Relaxed structures from a DFT study of an O vacancy holding one H in amorphous In-Zn oxide (In:Zn = 5:1)

They can include metastable forms and reference structures, such as a clean host or a free molecule. Learned potentials proposed many of the starting structures, and made any amorphous part.

A periodic cell (HIn60O101Zn12, charge -1), relaxed in HSE06:
174
Lattice="13.2563 0 0 0 13.2563 0 0 0 13.2563" pbc="T T T"
O 2.354 2.053 0.009
In 7.864 5.516 0.109
O 3.159 12.505 0.098
O 9.965 1.457 0.2
In 11.941 6.185 0.184
In 1.763 8.343 0.177
In 0.94 3.552 0.659
O 10.838 11.854 0.702
In 4 5.401 0.844
In 11.831 0.611 0.905
O 11.434 8.169 0.919
O 3.144 9.871 0.865
In 4.14 1.052 1.039
O 0.355 9.825 0.986
O 7.749 3.574 1.108
O 9.688 6.106 1.063
O 6.826 7.099 1.103
O 0.595 13.086 1.119
Zn 9.381 8.238 1.405
In 1.696 11.368 1.35
O 2.981 7.21 1.536
In 6.316 11.148 1.513
O 13.009 2.283 1.836
O 4.771 2.925 1.824
O 2.357 4.39 1.879
In 9.273 2.244 2.015
O 12.953 5.178 1.959
H 5.032 5.456 2.349
O 5.284 12.887 2.309
Zn 1.502 6.053 2.615
O 7.976 11.71 2.612
O 10.584 0.611 2.715
In 3.486 9.052 2.721
In 10.065 11.653 2.717
O 2.922 1.194 2.807
In 6.478 3.485 2.822
In 12.172 8.486 2.92
O 5.542 9.578 2.88
In 0.88 0.774 3.021
O 10.396 9.594 2.991
O 10.263 3.772 3.078
In 9.467 5.705 3.136
In 6.434 7.017 3.123
O 0.763 7.747 3.069
O 7.626 1.779 3.188
O 8.484 7.643 3.181
In 12.309 3.683 3.312
O 2.553 11.095 3.272
In 3.356 3.362 3.397
O 12.893 12.338 3.547
O 7.447 5.151 3.711
In 7.034 13.169 3.74
O 11.042 6.982 4.122
In 3.834 12.899 4.071
O 2.647 5.436 4.314
O 12.927 1.849 4.433
O 5.12 3.652 4.502
O 2.998 8.494 4.607
In 11.484 0.283 4.692
In 9.505 8.607 4.748
In 0.941 11.233 4.737
O 5.584 11.89 4.84
O 10.242 11.922 4.781
In 4.151 6.812 4.947
O 12.938 9.439 4.9
In 5.936 9.859 4.941
O 1.925 13.116 4.911
Zn 1.167 8.029 4.956
O 2.2 2.807 5.118
O 12.621 4.553 5.251
O 7.926 9.845 5.316
O 7.909 0.049 5.627
O 4.73 0.92 5.591
In 6.362 4.547 5.809
In 1.455 4.696 5.878
In 0.925 1.246 6.095
O 10.648 1.649 6.144
O 8.234 3.669 6.103
In 11.691 6.397 6.102
O 0.823 6.646 6.344
O 9.555 7.025 6.331
In 8.984 11.418 6.345
O 4.833 9.182 6.503
O 12.769 12.899 6.534
In 3.691 2.389 6.571
Zn 11.667 3.335 6.564
O 10.232 9.652 6.621
In 8.618 1.759 6.676
O 1.405 10.571 6.656
In 5.977 12.935 6.757
O 6.954 6.138 6.918
In 12.338 9.716 6.896
O 4.06 6.458 6.984
In 8.831 5.227 7.346
O 5.17 3.591 7.391
O 13.054 2.369 7.484
O 10.928 4.877 7.503
O 2.347 3.907 7.609
O 12.11 7.789 7.643
O 2.443 1.053 7.717
In 3.195 10.139 7.708
O 7.394 11.677 7.748
In 5.649 7.625 7.797
O 7.049 1.137 7.928
In 11.425 0.637 7.958
In 9.159 8.296 7.965
O 4.652 11.771 7.953
Zn 0.654 12.104 8.015
O 10.097 12.134 8.165
In 0.754 7.12 8.4
O 7.221 8.775 8.441
In 3.864 5.036 8.508
O 9.621 1.506 8.683
O 12.604 10.703 8.706
In 6.039 2.618 9.044
O 7.764 3.853 9.015
O 1.726 8.817 9.009
In 1.169 2.063 9.068
O 4.558 9.154 9.131
In 6.203 10.552 9.126
O 9.162 6.323 9.182
O 2.138 11.507 9.156
In 8.388 12.989 9.219
O 12.988 0.384 9.308
O 5.491 6.207 9.526
In 3.643 12.93 9.455
O 13.074 5.821 9.642
In 11.084 5.489 9.742
O 2.513 6.247 9.708
O 9.77 9.065 9.754
In 10.802 10.794 9.795
O 5.207 0.965 9.865
O 4.524 3.764 10.148
In 7.387 5.614 10.193
In 9.04 2.747 10.388
O 10.917 3.529 10.406
In 3.314 8.086 10.356
In 0.778 10.304 10.394
O 7.703 11.297 10.407
O 2.45 0.99 10.619
O 1.107 3.31 10.654
O 4.886 11.738 10.85
O 8.032 0.965 10.988
O 10.426 12.472 11.003
Zn 12.282 13.047 11.022
In 1.155 5.383 11.218
O 12.066 9.779 11.244
Zn 4.613 5.533 11.309
Zn 12.437 2.947 11.396
Zn 6.059 0.117 11.485
In 3.379 2.697 11.516
In 9.533 7.987 11.473
O 10.827 6.439 11.63
O 2.365 9.499 11.638
O 7.929 4.096 11.661
O 7.657 7.029 11.737
O 0.46 11.898 11.731
O 4.332 7.39 12.027
Zn 7.657 10.531 12.174
O 12.687 1.246 12.286
O 2.926 4.728 12.325
In 1.465 0.329 12.4
In 3.99 10.745 12.38
O 5.206 1.665 12.548
In 9.123 13.093 12.515
O 12.9 4.426 12.581
O 0.605 6.929 12.584
Zn 6.459 3.114 12.837
Zn 6.004 7.919 12.839
O 5.682 4.938 12.858
O 9.118 9.384 12.97
O 5.915 9.936 13.056
O 7.279 12.326 13.062
In 11.784 10.097 13.227

A periodic cell (HIn60O101Zn12, charge +1), relaxed in r2SCAN:
174
Lattice="13.2563 0 0 0 13.2563 0 0 0 13.2563" pbc="T T T"
In 11.905 10.232 0.003
O 9.963 1.512 0.141
O 3.188 12.361 0.148
In 7.83 5.497 0.156
In 12.08 6.237 0.171
In 1.135 3.428 0.486
O 10.768 11.954 0.653
In 11.85 0.654 0.907
In 4.096 5.061 0.855
O 11.552 8.173 0.883
O 3.077 9.65 0.875
In 4.19 1.047 1.101
O 7.738 3.573 1.137
O 9.577 6.233 1.057
O 6.236 6.661 1.18
O 0.665 13.045 1.163
Zn 9.601 8.375 1.426
In 6.383 11.112 1.437
O 3.17 6.856 1.52
O 0.107 10.034 1.462
In 1.75 11.245 1.462
O 13.07 2.351 1.769
O 4.764 3.208 1.83
O 2.283 4.301 1.949
In 9.291 2.291 1.988
O 12.915 5.484 2.065
O 5.297 12.852 2.344
O 5.68 9.434 2.647
O 8 11.704 2.619
O 10.568 0.688 2.699
Zn 1.506 6.029 2.656
In 3.456 8.74 2.726
In 10.131 11.696 2.743
O 2.99 1.216 2.835
In 12.451 8.588 2.82
In 6.549 3.537 2.902
O 10.551 9.657 2.933
In 0.876 0.827 3.004
O 10.279 3.852 3.026
In 9.538 5.81 3.129
In 6.604 7.236 3.098
O 8.587 7.798 3.102
O 7.637 1.798 3.205
In 12.352 3.79 3.22
O 1.208 7.902 3.257
O 2.581 10.907 3.437
In 3.304 3.355 3.502
O 12.758 12.431 3.532
O 7.414 5.312 3.729
In 7.028 13.172 3.72
O 11.141 7.096 4.089
In 3.794 12.794 4.072
O 12.921 1.934 4.4
O 2.51 5.356 4.415
O 5.117 3.783 4.474
In 11.412 0.42 4.699
In 9.709 8.693 4.712
In 6.172 9.805 4.663
In 0.741 11.268 4.705
O 10.225 11.999 4.818
O 1.848 13.091 4.836
O 12.894 9.404 4.929
O 5.499 11.71 4.873
In 3.726 6.969 5.041
O 5.748 7.762 4.996
O 2.229 2.729 5.201
O 12.518 4.595 5.214
Zn 1.037 8.037 5.185
H 2.981 9.591 5.214
O 8.074 9.893 5.246
O 4.73 0.873 5.514
O 7.819 0.031 5.64
In 6.333 4.622 5.84
O 2.865 8.931 5.921
In 1.282 4.488 6.033
In 0.898 1.211 6.086
O 8.19 3.653 6.059
In 11.657 6.402 6.095
O 10.557 1.708 6.203
O 9.549 6.979 6.291
O 0.873 6.551 6.42
In 8.972 11.431 6.374
Zn 11.614 3.327 6.523
In 3.72 2.303 6.634
O 12.632 13.051 6.572
In 8.48 1.752 6.697
O 10.251 9.66 6.667
O 1.029 10.829 6.748
In 5.896 12.85 6.722
O 4.146 6.416 6.967
In 12.323 9.781 7.01
O 7.023 5.996 7.136
O 0.029 2.711 7.288
O 5.192 3.555 7.394
In 8.885 5.125 7.389
O 10.956 4.852 7.556
O 2.433 0.966 7.75
O 2.408 3.818 7.726
In 5.748 7.498 7.742
O 12.1 7.797 7.65
O 7.295 11.646 7.742
In 2.812 10.224 7.777
O 4.469 11.706 7.866
In 11.242 0.602 7.996
O 6.901 1.061 7.976
In 9.169 8.238 7.952
O 7.178 8.841 8.225
O 9.994 12.104 8.195
Zn 0.474 12.248 8.167
In 0.688 7.056 8.444
In 3.892 5.017 8.511
O 9.472 1.485 8.701
O 4.48 9.092 8.717
O 12.489 10.783 8.863
In 1.175 2.183 9.007
O 1.603 8.819 8.999
In 6.038 2.603 9.091
O 7.772 3.811 9.072
In 6.121 10.525 9.105
O 9.146 6.3 9.226
O 12.891 0.55 9.283
O 1.978 11.53 9.271
In 8.289 12.954 9.253
In 3.568 12.919 9.414
O 13.059 5.691 9.637
O 5.458 6.28 9.593
O 2.504 6.232 9.672
In 11.057 5.42 9.781
O 9.639 9.009 9.794
In 10.657 10.752 9.894
O 5.01 1.079 10.05
In 3.372 8.081 10.142
O 4.537 3.783 10.161
In 7.373 5.595 10.24
O 10.934 3.432 10.403
O 7.701 11.205 10.374
In 9.04 2.682 10.475
In 0.657 10.213 10.475
O 2.341 0.883 10.628
O 1.079 3.244 10.711
O 4.898 11.669 10.744
O 7.946 0.915 11.046
O 10.393 12.523 10.979
Zn 12.255 13.086 11.001
In 1.17 5.303 11.187
Zn 4.53 5.475 11.316
O 11.938 9.638 11.311
In 3.544 2.46 11.432
Zn 12.433 2.922 11.438
Zn 6.066 0.048 11.515
O 2.464 9.483 11.511
In 9.594 7.954 11.568
O 7.988 4.08 11.71
O 10.859 6.374 11.668
O 7.599 7.028 11.842
O 0.273 11.782 11.857
O 4.201 7.381 11.986
Zn 7.664 10.439 12.121
O 12.745 1.217 12.307
In 1.468 0.188 12.434
O 2.886 4.564 12.363
In 4.013 10.696 12.365
O 0.729 6.953 12.467
O 12.937 4.407 12.646
In 9.141 13.039 12.596
O 5.319 1.573 12.668
O 5.668 4.78 12.737
Zn 6.586 3.024 12.805
Zn 5.952 7.835 12.878
O 9.096 9.393 13.001
O 5.905 9.819 12.964
O 7.24 12.246 13.028
In 2.376 7.923 13.112
O 2.508 1.901 13.234

A periodic cell (HIn60O101Zn12, charge +1), relaxed in HSE06:
174
Lattice="13.2563 0 0 0 13.2563 0 0 0 13.2563" pbc="T T T"
O 9.963 1.472 0.18
In 7.805 5.488 0.155
In 12.07 6.25 0.164
O 3.159 12.364 0.178
In 1.097 3.458 0.486
O 10.788 11.937 0.652
In 4.04 5.037 0.844
O 11.544 8.201 0.842
In 11.858 0.64 0.945
O 3.036 9.635 0.94
O 9.581 6.211 0.997
In 4.178 1.045 1.13
O 6.256 6.682 1.142
O 7.748 3.583 1.17
O 0.666 13.077 1.189
Zn 9.579 8.367 1.352
O 0.089 10.081 1.419
O 3.149 6.844 1.538
In 6.359 11.099 1.51
In 1.735 11.274 1.48
O 13.076 2.345 1.79
O 4.805 3.243 1.865
O 2.29 4.261 1.927
In 9.29 2.276 2.005
O 12.923 5.386 2.01
O 5.293 12.866 2.342
Zn 1.506 6.024 2.619
O 8.008 11.736 2.592
O 10.567 0.665 2.708
O 5.632 9.479 2.747
In 10.102 11.696 2.721
In 12.391 8.701 2.761
In 3.444 8.771 2.811
O 3.007 1.243 2.857
O 10.488 9.66 2.915
In 0.897 0.878 3.034
In 6.585 3.54 2.977
O 10.29 3.84 3.042
In 9.476 5.79 3.045
O 8.547 7.826 3
In 6.583 7.258 3.053
O 7.636 1.771 3.192
In 12.351 3.784 3.229
O 0.929 7.777 3.298
O 2.579 11.026 3.429
In 3.361 3.375 3.5
O 7.447 5.336 3.64
O 12.815 12.51 3.552
In 7.043 13.15 3.742
O 10.973 7.041 4.058
In 3.822 12.829 4.098
O 2.668 5.377 4.283
O 12.884 1.98 4.441
O 5.163 3.739 4.534
In 9.571 8.692 4.645
In 11.403 0.395 4.693
In 0.805 11.349 4.722
O 12.838 9.588 4.797
O 5.581 11.782 4.846
O 10.219 11.965 4.798
O 5.723 7.615 4.888
In 5.966 9.739 4.851
O 1.878 13.175 4.881
In 3.612 7.11 5.143
O 2.191 2.778 5.179
Zn 0.678 7.972 5.192
O 12.679 4.683 5.28
H 3.378 9.894 5.31
O 7.95 9.854 5.29
O 4.689 0.858 5.598
O 7.848 0.051 5.654
In 1.479 4.697 5.877
In 6.158 4.726 5.975
In 11.412 6.306 5.985
O 3.933 9.517 6.007
In 0.854 1.248 6.108
O 8.03 3.653 6.126
O 10.547 1.705 6.157
O 9.447 6.966 6.333
In 8.957 11.411 6.347
O 1.707 6.822 6.374
Zn 11.684 3.326 6.508
O 12.679 12.922 6.532
In 3.636 2.289 6.631
O 10.215 9.585 6.628
In 8.489 1.764 6.705
O 1.185 10.642 6.665
In 5.935 12.865 6.736
In 12.281 9.824 6.841
O 4.368 6.221 6.885
O 12.568 7.727 6.966
O 7.037 6.022 7.248
O 5.09 3.5 7.448
In 8.825 5.06 7.436
O 12.976 2.325 7.508
O 10.903 4.83 7.497
O 2.264 3.898 7.634
O 7.339 11.641 7.739
O 2.376 1.006 7.772
In 2.938 10.254 7.8
In 5.707 7.452 7.899
In 9.027 8.239 7.918
In 11.33 0.654 7.956
O 6.93 1.047 8.011
O 4.559 11.771 7.994
Zn 0.481 12.131 8.101
O 10.048 12.095 8.16
In 0.858 7.072 8.299
O 7.105 8.855 8.255
In 3.811 4.961 8.51
O 9.521 1.471 8.691
O 12.522 10.62 8.742
O 4.498 9.073 8.837
O 1.663 8.829 9.013
In 1.071 2.001 9.109
In 5.998 2.561 9.089
O 7.724 3.766 9.101
In 6.113 10.569 9.117
O 2.002 11.534 9.239
In 8.356 12.931 9.243
O 12.881 0.331 9.332
O 9.139 6.248 9.256
In 3.582 12.913 9.509
O 13.023 5.927 9.556
O 5.435 6.207 9.647
O 2.51 6.233 9.654
O 9.719 8.956 9.706
In 11.066 5.43 9.794
In 10.709 10.723 9.801
O 5.014 1.073 10.12
O 4.469 3.742 10.143
In 3.328 8.093 10.212
In 7.354 5.539 10.262
O 10.872 3.473 10.424
O 7.652 11.223 10.381
In 9.009 2.664 10.463
In 0.694 10.221 10.45
O 0.886 3.297 10.604
O 2.327 0.913 10.664
O 4.858 11.677 10.836
O 7.993 0.881 11.041
O 10.37 12.415 10.994
In 1.099 5.316 11.127
Zn 12.22 13.008 11.064
O 11.993 9.693 11.249
Zn 4.469 5.447 11.317
In 3.597 2.432 11.482
Zn 12.355 2.915 11.474
In 9.537 7.923 11.492
Zn 6.1 0.021 11.561
O 10.88 6.419 11.648
O 2.445 9.493 11.565
O 7.954 4.054 11.728
O 7.578 6.999 11.814
O 0.325 11.769 11.873
O 4.161 7.374 12.011
Zn 7.626 10.45 12.139
O 12.707 1.195 12.316
O 2.82 4.546 12.323
In 3.986 10.693 12.435
In 1.448 0.205 12.472
O 0.742 6.931 12.476
O 12.913 4.422 12.624
In 9.154 13.017 12.602
O 5.313 1.563 12.715
O 5.606 4.76 12.746
Zn 6.566 3.028 12.888
Zn 5.928 7.838 12.865
O 9.071 9.355 12.918
O 5.874 9.831 13.029
O 7.262 12.231 13.058
O 2.495 1.917 13.242
In 2.358 7.918 13.161
In 11.927 10.252 13.194

A periodic cell (HIn60O101Zn12, charge +1), relaxed in r2SCAN:
174
Lattice="13.2563 0 0 0 13.2563 0 0 0 13.2563" pbc="T T T"
In 8.138 5.559 0.025
O 2.417 1.99 0.072
In 11.98 6.246 0.062
O 3.237 12.428 0.067
O 9.945 1.624 0.269
In 0.989 3.426 0.62
O 10.592 12.007 0.721
O 10.056 5.612 0.808
O 2.793 9.726 0.807
O 7.58 7.451 0.938
O 11.286 8.095 0.949
In 11.783 0.666 1.017
In 4.124 1.125 1.135
In 4.066 5.2 1.144
O 0.611 13.138 1.157
Zn 9.298 8.485 1.299
In 1.419 11.248 1.25
O 7.695 3.844 1.371
O 12.93 10.199 1.465
In 6.164 11.243 1.481
O 3.193 7.046 1.657
O 13.034 2.3 1.898
O 4.635 3.211 1.931
O 2.154 4.389 1.993
In 9.231 2.404 2.117
O 12.643 5.404 2.253
O 5.218 13 2.378
Zn 1.315 6.08 2.659
O 5.13 9.782 2.673
O 7.782 11.715 2.721
O 10.455 0.674 2.787
In 10.421 5.807 2.832
In 12.28 8.732 2.842
In 3.128 9.047 2.796
In 9.893 11.669 2.759
O 2.916 1.253 2.896
In 6.856 7.277 2.926
O 10.116 9.528 2.867
In 6.371 3.67 3.025
O 5.45 5.779 3.008
O 1.005 7.955 3.007
H 7.426 8.99 3.043
In 0.876 0.745 3.085
O 7.508 1.921 3.247
O 2.357 11.096 3.231
O 10.332 3.757 3.293
In 12.396 3.604 3.433
In 3.217 3.34 3.572
O 8.737 6.77 3.579
O 12.762 12.437 3.581
In 6.919 0.036 3.796
In 3.766 12.754 4.074
O 11.355 7.245 4.19
O 2.503 5.34 4.345
O 12.909 1.834 4.527
In 6.202 9.81 4.48
In 11.356 0.329 4.743
O 5.074 3.67 4.713
In 4.144 6.566 4.703
In 9.521 8.451 4.711
In 0.779 11.271 4.731
O 3.117 8.404 4.789
O 10.211 11.877 4.796
O 12.949 9.434 4.891
O 5.514 11.723 4.869
Zn 1.207 8.047 5
O 1.879 13.094 4.952
O 5.864 7.784 5.141
O 2.153 2.761 5.309
O 12.665 4.564 5.339
O 8.016 9.75 5.404
O 4.745 0.84 5.516
O 7.857 0.046 5.657
O 8.017 3.675 6.055
In 1.45 4.663 6.072
In 11.781 6.432 6.142
In 0.843 1.174 6.196
O 10.548 1.703 6.192
In 6.064 4.434 6.349
O 9.606 6.972 6.327
O 0.88 6.676 6.4
In 8.993 11.368 6.392
Zn 11.667 3.306 6.55
O 12.634 12.912 6.631
In 8.496 1.776 6.732
In 3.653 2.166 6.662
O 10.285 9.625 6.653
O 1.19 10.645 6.695
In 5.927 12.812 6.736
O 4.385 5.948 6.758
In 12.361 9.711 6.961
In 8.936 5.163 7.226
In 5.739 7.564 7.324
O 10.978 4.841 7.511
O 7.008 5.895 7.492
O 12.996 2.358 7.58
O 5.014 3.286 7.717
O 7.322 11.584 7.734
O 2.365 0.947 7.803
O 2.275 3.854 7.833
O 12.105 7.77 7.751
In 2.859 10.284 7.839
In 9.159 8.274 7.931
O 4.478 11.738 7.874
O 6.926 1.045 8.001
In 11.333 0.72 8.065
Zn 0.465 12.2 8.195
O 10.01 12.184 8.206
O 7.136 8.683 8.339
O 4.428 8.938 8.365
In 0.743 7.093 8.482
O 9.506 1.553 8.729
In 3.845 4.961 8.68
O 12.554 10.696 8.814
O 1.673 8.843 8.994
In 1.161 2.1 9.142
O 7.68 3.757 9.115
O 9.21 6.316 9.129
In 6.144 10.434 9.073
In 6.042 2.42 9.344
O 1.954 11.565 9.299
In 8.272 12.991 9.26
O 12.917 0.427 9.444
O 13.128 5.64 9.615
In 3.653 12.777 9.591
In 11.104 5.475 9.687
O 2.497 6.289 9.716
O 5.259 6.307 9.689
O 9.577 9.195 9.696
In 10.726 10.848 9.813
In 7.297 5.707 9.929
In 3.546 8.102 10.1
O 5.283 0.682 10.185
O 4.646 3.74 10.354
O 7.57 11.342 10.402
In 9.032 2.797 10.495
O 10.934 3.53 10.453
In 0.687 10.186 10.515
O 4.611 11.003 10.501
O 2.494 0.945 10.671
O 1.233 3.262 10.825
O 8.053 1.007 11.087
O 10.425 12.501 11.078
In 1.188 5.347 11.238
Zn 12.288 13.004 11.156
O 11.934 9.729 11.287
In 9.562 8.043 11.363
Zn 12.364 2.928 11.515
Zn 4.68 5.594 11.52
O 10.923 6.553 11.493
O 2.406 9.329 11.495
In 3.364 2.707 11.583
O 7.666 7.05 11.57
O 7.858 4.12 11.742
Zn 6.25 0.344 11.816
O 0.431 11.774 11.943
O 4.37 7.595 12.055
Zn 7.627 10.626 12.147
In 1.506 0.258 12.431
O 12.717 1.25 12.375
O 3.012 4.788 12.446
In 3.939 10.604 12.398
O 0.708 6.912 12.595
In 9.174 13.155 12.642
O 12.932 4.416 12.664
O 5.271 1.852 12.756
Zn 6.224 7.929 12.758
O 9.23 9.582 12.814
Zn 6.47 3.343 12.999
O 5.94 9.942 13.038
O 5.762 5.243 13.134
In 2.428 7.865 13.12
O 7.211 12.426 13.111
In 11.482 10.15 13.232

A periodic cell (HIn60O101Zn12, charge +1), relaxed in HSE06:
174
Lattice="13.2563 0 0 0 13.2563 0 0 0 13.2563" pbc="T T T"
O 2.452 1.975 0.047
In 8.164 5.555 0.004
In 11.999 6.226 0.047
O 3.28 12.394 0.078
O 10.1 1.719 0.205
In 1.031 3.401 0.593
O 10.594 12.016 0.737
O 10.086 5.559 0.783
O 2.756 9.695 0.803
O 7.614 7.431 0.914
O 11.303 8.067 0.961
In 11.855 0.575 1.104
In 4.144 1.138 1.142
In 4.05 5.197 1.132
O 0.68 13.126 1.202
Zn 9.316 8.48 1.29
In 1.411 11.218 1.283
O 7.72 3.857 1.352
O 12.895 10.217 1.466
In 6.159 11.271 1.48
O 3.173 7.036 1.639
O 13.08 2.298 1.912
O 4.651 3.235 1.927
O 2.15 4.363 1.996
In 9.273 2.441 2.083
O 12.647 5.41 2.253
O 5.242 13.029 2.388
Zn 1.343 6.093 2.631
O 10.447 0.694 2.749
O 5.108 9.845 2.677
O 7.781 11.734 2.7
In 10.458 5.825 2.803
In 12.282 8.735 2.843
In 3.133 9.057 2.785
In 9.87 11.651 2.761
O 2.952 1.263 2.899
In 6.891 7.274 2.898
O 10.126 9.534 2.86
In 6.394 3.675 2.995
O 5.481 5.81 3.02
O 0.99 7.964 3.002
H 7.371 8.989 2.994
In 0.914 0.78 3.122
O 7.54 1.926 3.176
O 2.339 11.094 3.244
O 10.363 3.778 3.26
In 12.418 3.616 3.422
O 8.779 6.799 3.532
In 3.255 3.355 3.576
O 12.759 12.485 3.574
In 6.953 0.056 3.771
In 3.772 12.8 4.104
O 11.36 7.254 4.2
O 2.558 5.361 4.316
O 12.887 1.852 4.534
In 6.177 9.83 4.476
In 11.342 0.355 4.723
O 5.133 3.677 4.681
In 4.184 6.59 4.705
In 9.526 8.451 4.705
In 0.771 11.308 4.733
O 3.124 8.396 4.751
O 10.166 11.937 4.781
O 12.947 9.477 4.886
O 5.506 11.755 4.87
O 1.86 13.126 4.945
Zn 1.21 8.07 4.988
O 5.858 7.843 5.175
O 2.123 2.772 5.254
O 12.662 4.57 5.341
O 8.034 9.792 5.306
O 7.812 0.091 5.649
O 4.656 0.85 5.61
In 1.467 4.709 6
O 8.02 3.671 6.09
In 11.777 6.424 6.143
In 0.803 1.206 6.209
O 10.536 1.695 6.189
O 9.604 6.975 6.33
In 6.062 4.42 6.358
O 0.877 6.694 6.387
In 8.979 11.36 6.376
Zn 11.671 3.306 6.569
O 10.268 9.624 6.639
O 12.628 12.916 6.616
In 8.491 1.774 6.743
In 3.553 2.212 6.706
O 4.423 5.953 6.744
O 1.215 10.653 6.681
In 5.906 12.832 6.737
In 12.35 9.704 6.942
In 8.935 5.174 7.228
In 5.747 7.559 7.332
O 10.964 4.839 7.53
O 7.014 5.894 7.481
O 12.943 2.327 7.64
O 4.999 3.275 7.703
O 2.33 3.917 7.697
O 12.117 7.775 7.716
O 7.311 11.584 7.696
O 2.261 0.984 7.811
In 2.86 10.277 7.848
In 9.165 8.267 7.934
O 4.487 11.733 7.911
In 11.32 0.693 8.049
O 6.932 1.022 8.028
Zn 0.472 12.175 8.168
O 9.998 12.168 8.209
O 7.147 8.703 8.304
O 4.426 8.932 8.375
In 0.732 7.086 8.475
O 9.502 1.539 8.715
In 3.831 4.956 8.683
O 12.553 10.675 8.789
O 1.665 8.832 8.988
In 6.136 10.436 9.048
O 7.622 3.747 9.092
O 9.206 6.286 9.144
In 1.054 1.99 9.244
In 8.268 12.968 9.246
In 5.998 2.404 9.311
O 1.96 11.546 9.296
O 12.876 0.36 9.451
O 13.098 5.658 9.622
In 11.09 5.424 9.734
O 2.486 6.288 9.705
O 5.255 6.294 9.683
O 9.626 9.175 9.686
In 3.671 12.721 9.658
In 10.748 10.841 9.809
In 7.279 5.69 9.928
In 3.526 8.09 10.09
O 5.252 0.703 10.221
In 8.941 2.794 10.427
O 4.686 3.742 10.356
O 7.554 11.332 10.372
In 0.701 10.196 10.512
O 4.618 10.969 10.528
O 1.571 3.335 10.648
O 10.807 3.54 10.607
O 2.475 0.866 10.701
O 8.089 0.99 11.089
O 10.445 12.463 11.101
In 1.168 5.275 11.206
Zn 12.309 12.99 11.201
In 9.549 8.028 11.345
O 11.97 9.764 11.292
In 3.402 2.667 11.539
Zn 4.656 5.588 11.523
O 10.929 6.566 11.499
O 2.392 9.304 11.495
O 7.67 7.05 11.55
O 7.826 4.146 11.715
Zn 6.288 0.369 11.828
O 4.364 7.611 12.042
O 0.469 11.77 11.962
Zn 11.699 2.842 12.119
Zn 7.638 10.657 12.142
In 3.935 10.565 12.415
In 1.546 0.221 12.479
O 12.692 1.213 12.451
O 3.019 4.784 12.477
O 0.726 6.812 12.603
In 9.24 13.203 12.639
O 12.899 4.312 12.656
Zn 6.23 7.92 12.748
O 5.298 1.85 12.778
O 9.26 9.571 12.793
Zn 6.445 3.387 12.989
O 5.755 5.277 13.146
In 2.419 7.831 13.098
O 5.951 9.965 13.055
O 7.292 12.444 13.109
In 11.47 10.134 13.226
